Relaxed structures: P21/m ZrS3(001) on P3121 GeO2(10-11)

4 cells of ZrS3(001) on 2 of GeO2(10-11), with [100] along [1-210]; the film is strained by −2.6% and −4.2% in the plane and +2.1% along its normal. The learned potential PET-MAD placed the film on the substrate, for up to three pairs of terminations. DFT then relaxed up to 6 Å on each side of the interface, with the rest of the substrate held and the rest of the film rigid, and the same atoms of each slab alone.

The interface (36 Ge, 72 O, 72 S and 24 Zr atoms), relaxed in r2SCAN+rVV10:
204
Lattice="4.9275 0 0 0 14.1621 0 0 0 60.48" pbc="T T F"
O 1.524 1.927 7.308
O 3.988 9.008 7.308
O 4.482 4.033 8.017
O 2.019 11.114 8.017
Ge 0.605 2.662 8.459
Ge 3.069 9.743 8.459
O 2.32 5.785 8.604
O 4.783 12.866 8.604
Ge 3.925 5.257 9.055
Ge 1.462 12.338 9.055
O 4.749 6.808 9.153
O 2.285 13.889 9.153
Ge 1.492 7.062 9.407
Ge 3.956 14.143 9.407
O 4.391 1.62 9.464
O 1.927 8.701 9.464
O 1.402 3.348 9.944
O 3.866 10.428 9.944
O 3.895 4.797 10.765
O 1.431 11.878 10.765
O 1.803 6.716 11.361
O 4.267 13.797 11.361
Ge 1.156 2.746 11.537
Ge 3.62 9.827 11.537
O 2.004 1.218 11.837
O 4.468 8.299 11.837
Ge 2.807 5.279 11.999
Ge 0.343 12.361 11.999
O 4.503 2.464 12.224
O 2.039 9.545 12.224
Ge 3.618 1 12.425
Ge 1.154 8.081 12.425
O 1.726 4.053 12.569
O 4.19 11.134 12.569
O 3.76 5.784 13.356
O 1.296 12.865 13.356
O 3.76 0.464 14.067
O 1.296 7.545 14.067
O 1.726 2.195 14.854
O 4.19 9.276 14.854
Ge 3.564 5.299 15.029
Ge 1.1 12.38 15.029
O 4.369 3.769 15.318
O 1.905 10.85 15.318
Ge 2.727 0.869 15.414
Ge 0.264 7.95 15.414
O 1.905 5.05 15.51
O 4.369 12.131 15.51
Ge 1.1 3.521 15.8
Ge 3.564 10.602 15.8
O 4.19 6.625 15.975
O 1.726 13.706 15.975
O 3.76 1.275 16.761
O 1.296 8.356 16.761
O 1.296 3.035 17.473
O 3.76 10.116 17.473
O 4.19 4.766 18.259
O 1.726 11.847 18.259
Ge 3.564 0.789 18.434
Ge 1.1 7.871 18.434
O 1.905 6.341 18.724
O 4.369 13.422 18.724
Ge 0.264 3.441 18.82
Ge 2.727 10.522 18.82
O 1.905 0.541 18.916
O 4.369 7.622 18.916
Ge 3.564 6.092 19.205
Ge 1.1 13.173 19.205
O 4.19 2.115 19.38
O 1.726 9.196 19.38
O 1.296 3.846 20.167
O 3.76 10.927 20.167
O 3.76 5.607 20.878
O 1.296 12.688 20.878
O 4.262 0.211 21.643
O 1.655 7.288 21.581
Ge 1.101 3.305 21.815
O 4.415 8.87 21.879
Ge 3.59 10.414 21.855
O 1.91 1.778 22.103
O 4.35 3.083 22.191
Ge 2.647 5.982 22.173
O 1.91 10.146 22.275
Ge 0.354 13.092 22.277
Ge 3.586 1.546 22.527
Ge 1.079 8.625 22.544
O 1.731 4.613 22.766
O 4.245 11.769 22.784
O 1.537 13.432 23.533
O 3.385 6.525 23.646
O 3.938 1.107 24.168
O 1.058 8.109 24.245
O 3.765 9.771 24.307
O 4.391 4.461 25.05
O 1.859 2.738 25.191
Ge 3.246 5.764 25.24
Ge 4.622 8.528 25.274
Ge 1.592 13.073 25.259
Ge 4.036 11.079 25.529
Ge 3.174 1.665 25.637
O 2.387 11.592 25.743
O 4.859 12.629 25.654
Ge 0.706 3.745 26.043
O 1.813 5.259 26.105
O 3.913 7.165 26.104
O 2.301 0.215 26.193
O 4.851 9.81 26.513
O 4.449 2.365 26.621
S 0.722 4.157 28.648
S 0.855 7.752 28.927
S 0.842 0.633 28.97
S 3.714 7.759 29.038
S 0.932 11.295 29.048
S 3.789 11.296 28.959
S 3.703 0.635 29.05
S 3.626 4.194 29.091
Zr 4.769 2.398 30.561
Zr 4.785 6.008 30.552
Zr 4.789 9.521 30.574
Zr 4.779 13.042 30.602
S 2.304 2.43 31.518
S 2.313 5.966 31.509
S 2.321 9.505 31.535
S 2.314 13.05 31.548
S 4.784 4.205 32.449
S 4.773 0.674 32.491
S 4.777 7.726 32.477
S 4.775 11.268 32.499
Zr 2.312 0.656 33.439
Zr 2.312 4.196 33.439
Zr 2.312 7.737 33.439
Zr 2.312 11.277 33.439
S 1.279 2.44 35.033
S 3.342 2.418 35.035
S 1.279 5.98 35.033
S 3.342 5.958 35.035
S 1.279 9.521 35.033
S 3.342 9.499 35.035
S 3.342 13.039 35.035
S 1.279 13.061 35.033
S 4.68 0.646 38.118
S 2.619 0.662 38.132
S 2.619 4.203 38.132
S 4.68 4.186 38.118
S 2.619 7.743 38.132
S 4.68 7.727 38.118
S 2.619 11.284 38.132
S 4.68 11.267 38.118
Zr 3.655 2.424 39.721
Zr 3.655 5.964 39.721
Zr 3.655 9.505 39.721
Zr 3.655 13.045 39.721
S 1.192 2.426 40.672
S 1.192 5.967 40.672
S 1.192 9.507 40.672
S 1.192 13.048 40.672
S 3.657 0.654 41.625
S 3.657 4.195 41.625
S 3.657 7.735 41.625
S 3.657 11.276 41.625
Zr 1.195 0.656 42.577
Zr 1.195 4.196 42.577
Zr 1.195 7.737 42.577
Zr 1.195 11.277 42.577
S 0.162 2.44 44.172
S 2.225 2.418 44.173
S 0.162 5.98 44.172
S 2.225 5.958 44.173
S 0.162 9.521 44.172
S 2.225 9.499 44.173
S 2.225 13.039 44.173
S 0.162 13.061 44.172
S 3.563 0.646 47.257
S 1.502 0.662 47.27
S 1.502 4.203 47.27
S 3.563 4.186 47.257
S 1.502 7.743 47.27
S 3.563 7.727 47.257
S 1.502 11.284 47.27
S 3.563 11.267 47.257
Zr 2.538 2.424 48.859
Zr 2.538 5.964 48.859
Zr 2.538 9.505 48.859
Zr 2.538 13.045 48.859
S 0.075 2.423 49.817
S 0.075 5.963 49.817
S 0.075 9.504 49.817
S 0.075 13.044 49.817
S 2.539 0.653 50.753
S 2.539 4.194 50.753
S 2.539 7.734 50.753
S 2.539 11.275 50.753
Zr 0.076 0.654 51.716
Zr 0.076 4.194 51.716
Zr 0.076 7.735 51.716
Zr 0.076 11.275 51.716
S 1.1 2.417 53.321
S 3.964 2.429 53.307
S 1.1 5.958 53.321
S 3.964 5.969 53.307
S 1.1 9.498 53.321
S 3.964 9.51 53.307
S 1.1 13.039 53.321
S 3.964 13.05 53.307

The strained slab of P21/m ZrS3(001) alone (72 S and 24 Zr atoms), relaxed in r2SCAN+rVV10:
96
Lattice="4.9275 0 0 0 14.1621 0 0 0 38.4" pbc="T T F"
S 0.881 0.65 7.017
S 3.736 0.658 7.029
S 0.881 4.19 7.017
S 3.736 4.198 7.029
S 0.881 7.731 7.017
S 3.736 7.739 7.029
S 0.881 11.271 7.017
S 3.736 11.279 7.029
Zr 4.777 2.424 8.619
Zr 4.777 5.965 8.619
Zr 4.777 9.505 8.619
Zr 4.777 13.046 8.619
S 2.313 2.424 9.581
S 2.313 5.965 9.581
S 2.313 9.505 9.581
S 2.313 13.046 9.581
S 4.777 0.654 10.528
S 4.777 4.194 10.528
S 4.777 7.735 10.528
S 4.777 11.275 10.528
Zr 2.313 0.654 11.489
Zr 2.313 4.194 11.489
Zr 2.313 7.735 11.489
Zr 2.313 11.275 11.489
S 1.28 2.437 13.083
S 3.343 2.415 13.084
S 1.28 5.978 13.083
S 3.343 5.956 13.084
S 1.28 9.518 13.083
S 3.343 9.496 13.084
S 3.343 13.037 13.084
S 1.28 13.059 13.083
S 4.681 0.643 16.168
S 2.62 0.66 16.182
S 2.62 4.2 16.182
S 4.681 4.184 16.168
S 2.62 7.741 16.182
S 4.681 7.724 16.168
S 2.62 11.281 16.182
S 4.681 11.265 16.168
Zr 3.656 2.422 17.771
Zr 3.656 5.962 17.771
Zr 3.656 9.502 17.771
Zr 3.656 13.043 17.771
S 1.193 2.424 18.722
S 1.193 5.964 18.722
S 1.193 9.505 18.722
S 1.193 13.045 18.722
S 3.658 0.652 19.674
S 3.658 4.192 19.674
S 3.658 7.733 19.674
S 3.658 11.274 19.674
Zr 1.196 0.654 20.627
Zr 1.196 4.194 20.627
Zr 1.196 7.735 20.627
Zr 1.196 11.275 20.627
S 0.163 2.437 22.221
S 2.226 2.415 22.222
S 0.163 5.978 22.221
S 2.226 5.956 22.222
S 0.163 9.518 22.221
S 2.226 9.496 22.222
S 2.226 13.037 22.222
S 0.163 13.059 22.221
S 3.564 0.643 25.306
S 1.503 0.66 25.32
S 1.503 4.2 25.32
S 3.564 4.184 25.306
S 1.503 7.741 25.32
S 3.564 7.724 25.306
S 1.503 11.281 25.32
S 3.564 11.265 25.306
Zr 2.539 2.422 26.909
Zr 2.539 5.962 26.909
Zr 2.539 9.502 26.909
Zr 2.539 13.043 26.909
S 0.076 2.42 27.866
S 0.076 5.961 27.866
S 0.076 9.501 27.866
S 0.076 13.042 27.866
S 2.54 0.651 28.802
S 2.54 4.191 28.802
S 2.54 7.732 28.802
S 2.54 11.272 28.802
Zr 0.077 0.651 29.766
Zr 0.077 4.192 29.766
Zr 0.077 7.732 29.766
Zr 0.077 11.273 29.766
S 1.101 2.415 31.37
S 3.965 2.426 31.356
S 1.101 5.955 31.37
S 3.965 5.967 31.356
S 1.101 9.496 31.37
S 3.965 9.507 31.356
S 1.101 13.036 31.37
S 3.965 13.048 31.356
